Relaxed crystal structures

TiIn2C (I4/mmm), relaxed in r2SCAN:
{"group": "I4/mmm", "cell": {"a": 3.054, "c": 32.112}, "sites": [["Ti", "4e", 0, 0, 0.2179], ["In", "4e", 0, 0, 0.3572], ["In", "4e", 0, 0, 0.4528], ["C", "4e", 0, 0, 0.283]]}

TiIn2C (P4/nmm), relaxed in r2SCAN:
{"group": "P4/nmm", "origin": 2, "cell": {"a": 3.061, "c": 15.64}, "sites": [["C", "2c", 0.25, 0.25, 0.0679], ["Ti", "2c", 0.25, 0.25, 0.9345], ["In", "2c", 0.25, 0.25, 0.2228], ["In", "2c", 0.25, 0.25, 0.5878]]}

TiIn2C (P3m1), relaxed in r2SCAN:
{"group": "P3m1", "cell": {"a": 3.22, "c": 16.303}, "sites": [["Ti", "1a", 0, 0, 0], ["C", "1b", "1/3", "2/3", 0.0539], ["Ti", "1c", "2/3", "1/3", 0.1497], ["C", "1a", 0, 0, 0.2008], ["In", "1a", 0, 0, 0.3337], ["In", "1c", "2/3", "1/3", 0.5058], ["In", "1b", "1/3", "2/3", 0.6849], ["In", "1c", "2/3", "1/3", 0.851]]}

TiIn2C (P4/mmm), relaxed in r2SCAN:
{"group": "P4/mmm", "cell": {"a": 4.682, "c": 4.078}, "sites": [["C", "1a", 0, 0, 0], ["Ti", "1b", 0, 0, 0.5], ["In", "2f", 0, 0.5, 0]]}

TiIn2C (P4/nmm), relaxed in r2SCAN:
{"group": "P4/nmm", "origin": 2, "cell": {"a": 3.082, "c": 152.257}, "sites": [["Ti", "2c", 0.25, 0.25, 0.0071], ["C", "2c", 0.75, 0.75, 0.0071], ["Ti", "2c", 0.75, 0.75, 0.0213], ["C", "2c", 0.25, 0.25, 0.0212], ["Ti", "2c", 0.25, 0.25, 0.0354], ["C", "2c", 0.75, 0.75, 0.0354], ["Ti", "2c", 0.75, 0.75, 0.0496], ["C", "2c", 0.25, 0.25, 0.0496], ["Ti", "2c", 0.25, 0.25, 0.0638], ["C", "2c", 0.75, 0.75, 0.0637], ["Ti", "2c", 0.75, 0.75, 0.0779], ["C", "2c", 0.25, 0.25, 0.0779], ["Ti", "2c", 0.25, 0.25, 0.092], ["C", "2c", 0.75, 0.75, 0.0921], ["Ti", "2c", 0.75, 0.75, 0.1061], ["C", "2c", 0.25, 0.25, 0.1063], ["Ti", "2c", 0.25, 0.25, 0.1201], ["C", "2c", 0.75, 0.75, 0.1205], ["Ti", "2c", 0.75, 0.75, 0.134], ["C", "2c", 0.25, 0.25, 0.1346], ["In", "2c", 0.25, 0.25, 0.1501], ["In", "2c", 0.25, 0.25, 0.1703], ["In", "2c", 0.75, 0.75, 0.1877], ["In", "2c", 0.25, 0.25, 0.2056], ["In", "2c", 0.75, 0.75, 0.2236], ["In", "2c", 0.25, 0.25, 0.2415], ["In", "2c", 0.75, 0.75, 0.2593], ["In", "2c", 0.25, 0.25, 0.2771], ["In", "2c", 0.75, 0.75, 0.295], ["In", "2c", 0.25, 0.25, 0.3128], ["In", "2c", 0.75, 0.75, 0.3306], ["In", "2c", 0.25, 0.25, 0.3484], ["In", "2c", 0.75, 0.75, 0.3663], ["In", "2c", 0.25, 0.25, 0.3841], ["In", "2c", 0.75, 0.75, 0.4019], ["In", "2c", 0.25, 0.25, 0.4198], ["In", "2c", 0.75, 0.75, 0.4376], ["In", "2c", 0.25, 0.25, 0.4554], ["In", "2c", 0.75, 0.75, 0.4733], ["In", "2c", 0.25, 0.25, 0.4911]]}

TiIn2C (Cmcm), relaxed in r2SCAN:
{"group": "Cmcm", "cell": {"a": 3.052, "b": 31.312, "c": 3.07}, "sites": [["C", "4c", 0, 0.2838, 0.25], ["Ti", "4c", 0, 0.2171, 0.25], ["In", "4c", 0, 0.3604, 0.25], ["In", "4c", 0, 0.4537, 0.75]]}

TiIn2C (Pmmn), relaxed in r2SCAN:
{"group": "Pmmn", "origin": 2, "cell": {"a": 3.067, "b": 3.095, "c": 153.435}, "sites": [["Ti", "2a", 0.25, 0.25, 0.007], ["C", "2a", 0.75, 0.75, 0.007], ["Ti", "2a", 0.75, 0.75, 0.0211], ["C", "2a", 0.25, 0.25, 0.0211], ["Ti", "2a", 0.25, 0.25, 0.0352], ["C", "2a", 0.75, 0.75, 0.0351], ["Ti", "2a", 0.75, 0.75, 0.0492], ["C", "2a", 0.25, 0.25, 0.0492], ["Ti", "2a", 0.25, 0.25, 0.0633], ["C", "2a", 0.75, 0.75, 0.0633], ["Ti", "2a", 0.75, 0.75, 0.0773], ["C", "2a", 0.25, 0.25, 0.0773], ["Ti", "2a", 0.25, 0.25, 0.0913], ["C", "2a", 0.75, 0.75, 0.0914], ["Ti", "2a", 0.75, 0.75, 0.1053], ["C", "2a", 0.25, 0.25, 0.1055], ["Ti", "2a", 0.25, 0.25, 0.1192], ["C", "2a", 0.75, 0.75, 0.1196], ["Ti", "2a", 0.75, 0.75, 0.1329], ["C", "2a", 0.25, 0.25, 0.1336], ["In", "2a", 0.25, 0.25, 0.149], ["In", "2a", 0.25, 0.25, 0.1691], ["In", "2a", 0.75, 0.75, 0.186], ["In", "2b", 0.75, 0.25, 0.2047], ["In", "2b", 0.25, 0.75, 0.2219], ["In", "2a", 0.25, 0.25, 0.2407], ["In", "2a", 0.75, 0.75, 0.2578], ["In", "2b", 0.75, 0.25, 0.2765], ["In", "2b", 0.25, 0.75, 0.2936], ["In", "2a", 0.25, 0.25, 0.3123], ["In", "2a", 0.75, 0.75, 0.3294], ["In", "2b", 0.75, 0.25, 0.3482], ["In", "2b", 0.25, 0.75, 0.3652], ["In", "2a", 0.25, 0.25, 0.384], ["In", "2a", 0.75, 0.75, 0.4011], ["In", "2b", 0.75, 0.25, 0.4198], ["In", "2b", 0.25, 0.75, 0.4369], ["In", "2a", 0.25, 0.25, 0.4556], ["In", "2a", 0.75, 0.75, 0.4727], ["In", "2b", 0.75, 0.25, 0.4915]]}

TiIn2C (P4/nmm), relaxed in r2SCAN:
{"group": "P4/nmm", "origin": 2, "cell": {"a": 3.079, "c": 156.098}, "sites": [["Ti", "2c", 0.25, 0.25, 0.0069], ["C", "2c", 0.75, 0.75, 0.0069], ["Ti", "2c", 0.75, 0.75, 0.0208], ["C", "2c", 0.25, 0.25, 0.0207], ["Ti", "2c", 0.25, 0.25, 0.0346], ["C", "2c", 0.75, 0.75, 0.0346], ["Ti", "2c", 0.75, 0.75, 0.0484], ["C", "2c", 0.25, 0.25, 0.0484], ["Ti", "2c", 0.25, 0.25, 0.0622], ["C", "2c", 0.75, 0.75, 0.0622], ["Ti", "2c", 0.75, 0.75, 0.076], ["C", "2c", 0.25, 0.25, 0.076], ["Ti", "2c", 0.25, 0.25, 0.0898], ["C", "2c", 0.75, 0.75, 0.0899], ["Ti", "2c", 0.75, 0.75, 0.1036], ["C", "2c", 0.25, 0.25, 0.1037], ["Ti", "2c", 0.25, 0.25, 0.1173], ["C", "2c", 0.75, 0.75, 0.1176], ["Ti", "2c", 0.75, 0.75, 0.1307], ["C", "2c", 0.25, 0.25, 0.1314], ["In", "2c", 0.25, 0.25, 0.1465], ["In", "2c", 0.25, 0.25, 0.1663], ["In", "2c", 0.75, 0.75, 0.1827], ["In", "2c", 0.75, 0.75, 0.2023], ["In", "2c", 0.25, 0.25, 0.2189], ["In", "2c", 0.25, 0.25, 0.2386], ["In", "2c", 0.75, 0.75, 0.2551], ["In", "2c", 0.75, 0.75, 0.2747], ["In", "2c", 0.25, 0.25, 0.2912], ["In", "2c", 0.25, 0.25, 0.3109], ["In", "2c", 0.75, 0.75, 0.3274], ["In", "2c", 0.75, 0.75, 0.3471], ["In", "2c", 0.25, 0.25, 0.3636], ["In", "2c", 0.25, 0.25, 0.3832], ["In", "2c", 0.75, 0.75, 0.3997], ["In", "2c", 0.75, 0.75, 0.4194], ["In", "2c", 0.25, 0.25, 0.4359], ["In", "2c", 0.25, 0.25, 0.4556], ["In", "2c", 0.75, 0.75, 0.4721], ["In", "2c", 0.75, 0.75, 0.4918]]}

TiIn2C (C2), relaxed in r2SCAN:
{"group": "C2", "cell": {"a": 4.353, "b": 4.353, "c": 92.698, "beta": 89.04}, "sites": [["Ti", "4c", 0.2951, 0, 0.373], ["Ti", "4c", 0.287, 0.5, 0.3957], ["Ti", "4c", 0.2788, 0, 0.4187], ["Ti", "4c", 0.2706, 0.5, 0.4419], ["Ti", "4c", 0.2624, 0, 0.4651], ["Ti", "4c", 0.2541, 0.5, 0.4884], ["In", "4c", 0.1854, 0.9972, 0.6866], ["In", "4c", -0.0708, 0.2431, 0.7173], ["In", "4c", -0.0637, 0.7258, 0.7455], ["In", "4c", 0.1953, 0.4556, 0.7767], ["In", "4c", 0.2374, 0.9038, 0.8054], ["In", "4c", -0.0104, 0.1416, 0.8364], ["In", "4c", 0.008, 0.6138, 0.8648], ["In", "4c", 0.3045, 0.4999, 0.3464], ["In", "4c", 0.2683, 0.3426, 0.8959], ["In", "4c", 0.2928, 0.8056, 0.9245], ["In", "4c", 0.0528, 0.0375, 0.9555], ["In", "4c", 0.0691, 0.5274, 0.9836], ["C", "4c", 0.2954, 0.5, 0.3719], ["C", "4c", 0.2872, 1, 0.395], ["C", "4c", 0.2789, 0.5, 0.4185], ["C", "4c", 0.2706, 1, 0.4418], ["C", "4c", 0.2624, 0.5, 0.4651], ["C", "4c", 0.2541, 1, 0.4884]]}

In (Cmcm), no spin, relaxed in r2SCAN:
{"group": "Cmcm", "cell": {"a": 3.096, "b": 10.483, "c": 3.285}, "sites": [["In", "4c", 0, 0.1312, 0.25]]}
